Relaxed surfaces of Ti2CoSiAl2 (Cmcm)

Miller indices refer to the conventional cell with roughly a = 5.0 Å, b = 8.6 Å, c = 7.7 Å. A slab's termination, or an adsorbate's site, needn't be the most stable one. Unless it was free, the lattice is the bulk crystal's, which may come from another functional.

A (110) slab (12 Al, 6 Co, 6 Si and 12 Ti atoms, net moment 15.3 μB), relaxed in r2SCAN:
36
Lattice="4.9985 0 0 0 7.7584 0 0 0 26.3157" pbc="T T F"
Al 4.927 5.819 7.194
Ti 2.478 4.377 7.605
Ti 2.478 7.26 7.605
Al 3.807 1.94 7.952
Si 1.409 1.94 8.198
Co 0.027 0.028 8.758
Co 0.027 3.851 8.758
Al 1.217 5.819 9.537
Si 3.756 5.819 9.487
Al 0.01 1.94 10.248
Ti 2.534 0.483 10.263
Ti 2.534 3.396 10.263
Ti 0.022 4.374 11.725
Al 2.525 5.819 11.696
Ti 0.022 7.264 11.725
Al 1.279 1.94 12.416
Si 3.787 1.94 12.427
Co 2.539 0 13.158
Co 2.539 3.879 13.158
Si 1.291 5.819 13.888
Al 3.799 5.819 13.9
Ti 0.057 0.494 14.591
Al 2.553 1.94 14.62
Ti 0.057 3.385 14.591
Ti 2.544 4.362 16.053
Al 0.069 5.819 16.068
Ti 2.544 7.275 16.053
Si 1.322 1.94 16.828
Al 3.86 1.94 16.779
Co 0.052 3.907 17.558
Co 0.052 7.731 17.558
Si 3.668 5.819 18.117
Al 1.271 5.819 18.364
Ti 2.6 0.498 18.711
Ti 2.6 3.381 18.711
Al 0.15 1.94 19.121

A (010) slab (12 Al, 6 Co, 6 Si and 12 Ti atoms, net moment 14.4 μB), relaxed in r2SCAN:
36
Lattice="5.0378 0 0 0 7.7584 0 0 0 26.2316" pbc="T T F"
Si 2.519 1.94 7.32
Ti 0 0.555 7.546
Ti 0 3.325 7.546
Al 1.227 5.819 7.99
Al 3.811 5.819 7.99
Co 2.519 3.896 8.806
Co 2.519 7.742 8.806
Al 1.272 1.94 9.542
Al 3.766 1.94 9.542
Ti 0 4.365 10.238
Si 2.519 5.819 10.188
Ti 0 7.272 10.238
Ti 2.519 0.492 11.686
Si 0 1.94 11.695
Ti 2.519 3.387 11.686
Al 1.269 5.819 12.374
Al 3.769 5.819 12.374
Co 0 0 13.116
Co 0 3.879 13.116
Al 1.269 1.94 13.858
Al 3.769 1.94 13.858
Ti 2.519 4.372 14.545
Si 0 5.819 14.537
Ti 2.519 7.266 14.545
Ti 0 0.486 15.994
Si 2.519 1.94 16.044
Ti 0 3.393 15.994
Al 1.272 5.819 16.69
Al 3.766 5.819 16.69
Co 2.519 0.016 17.426
Co 2.519 3.863 17.426
Al 1.227 1.94 18.241
Al 3.811 1.94 18.241
Ti 0 4.434 18.686
Ti 0 7.204 18.686
Si 2.519 5.819 18.912

A (100) slab (20 Al, 10 Co, 10 Si and 20 Ti atoms, net moment 27.9 μB), relaxed in r2SCAN:
60
Lattice="7.7584 0 0 0 8.6349 0 0 0 27.3132" pbc="T T F"
Al 1.94 0.791 7.375
Al 5.819 7.844 7.375
Co 0 0 8.635
Co 3.879 0 8.635
Si 5.819 1.426 8.702
Si 1.94 7.209 8.702
Ti 0.477 2.741 8.807
Ti 3.402 2.741 8.807
Ti 4.356 5.894 8.807
Ti 7.281 5.894 8.807
Al 5.819 3.66 9.689
Al 1.94 4.974 9.689
Al 1.94 0.681 9.934
Al 5.819 7.954 9.934
Co 0 4.317 11.094
Co 3.879 4.317 11.094
Ti 4.372 1.461 11.159
Ti 7.266 1.461 11.159
Si 1.94 2.878 11.166
Si 5.819 5.756 11.166
Ti 0.493 7.174 11.159
Ti 3.386 7.174 11.159
Al 1.94 0.721 12.406
Al 5.819 3.591 12.374
Al 1.94 5.044 12.374
Al 5.819 7.914 12.406
Co 0 0 13.657
Co 3.879 0 13.657
Si 5.819 1.455 13.657
Ti 0.495 2.878 13.657
Ti 3.385 2.878 13.657
Ti 4.374 5.756 13.657
Ti 7.264 5.756 13.657
Si 1.94 7.18 13.657
Al 1.94 0.721 14.907
Al 5.819 3.591 14.939
Al 1.94 5.044 14.939
Al 5.819 7.914 14.907
Si 1.94 2.878 16.147
Si 5.819 5.756 16.147
Ti 4.372 1.461 16.154
Ti 7.266 1.461 16.154
Co 0 4.317 16.219
Co 3.879 4.317 16.219
Ti 0.493 7.174 16.154
Ti 3.386 7.174 16.154
Al 1.94 0.681 17.379
Al 5.819 7.954 17.379
Al 5.819 3.66 17.624
Al 1.94 4.974 17.624
Ti 0.477 2.741 18.506
Ti 3.402 2.741 18.506
Ti 4.356 5.894 18.506
Ti 7.281 5.894 18.506
Si 5.819 1.426 18.611
Si 1.94 7.209 18.611
Co 0 0 18.678
Co 3.879 0 18.678
Al 1.94 0.791 19.938
Al 5.819 7.844 19.938

A (101) slab (20 Al, 10 Co, 10 Si and 20 Ti atoms, net moment 26.9 μB), relaxed in r2SCAN:
60
Lattice="8.6349 0 0 0 9.2506 0 0 0 25.263" pbc="T T F"
Si 7.183 7.705 7.649
Al 3.78 2.202 8.207
Al 0.706 6.822 8.208
Al 5.028 6.858 8.208
Al 7.736 2.29 8.277
Ti 2.796 8.757 8.346
Ti 1.51 4.04 8.357
Co 0.031 9.167 8.532
Co 4.276 4.511 8.597
Ti 5.727 0.235 8.804
Ti 7.199 5.006 8.759
Si 1.433 1.604 9.418
Si 2.862 6.231 9.464
Ti 5.784 2.823 10.279
Ti 7.169 7.422 10.346
Al 3.6 0.989 10.493
Al 7.9 0.965 10.509
Co 0.012 3.258 10.502
Al 0.698 5.604 10.493
Al 5.048 5.593 10.534
Co 4.306 7.886 10.471
Ti 2.868 3.654 10.728
Ti 1.441 8.29 10.726
Si 5.754 0.263 11.585
Si 7.196 4.873 11.593
Ti 1.438 1.467 12.37
Ti 2.868 6.1 12.358
Co 4.317 1.882 12.632
Al 0.718 4.179 12.63
Al 5.037 4.201 12.641
Co 0 6.507 12.632
Al 3.598 8.813 12.622
Al 7.917 8.835 12.633
Ti 7.197 2.296 12.893
Ti 5.767 6.914 12.905
Si 2.881 3.5 13.678
Si 1.439 8.141 13.67
Ti 5.767 0.109 14.535
Ti 7.194 4.724 14.537
Al 3.586 7.421 14.729
Co 8.623 0.505 14.761
Al 0.735 2.799 14.754
Al 5.035 2.774 14.77
Co 4.329 5.128 14.792
Al 7.937 7.41 14.77
Ti 1.466 5.592 14.918
Ti 2.851 0.94 14.984
Si 7.202 2.16 15.845
Si 5.773 6.783 15.799
Ti 2.908 3.528 16.459
Ti 1.436 8.008 16.504
Co 8.604 3.847 16.731
Co 4.359 8.503 16.666
Ti 5.839 4.257 16.917
Ti 7.125 8.974 16.906
Al 0.899 1.474 16.986
Al 4.855 1.561 17.056
Al 3.607 6.156 17.055
Al 7.929 6.192 17.055
Si 1.452 5.309 17.614
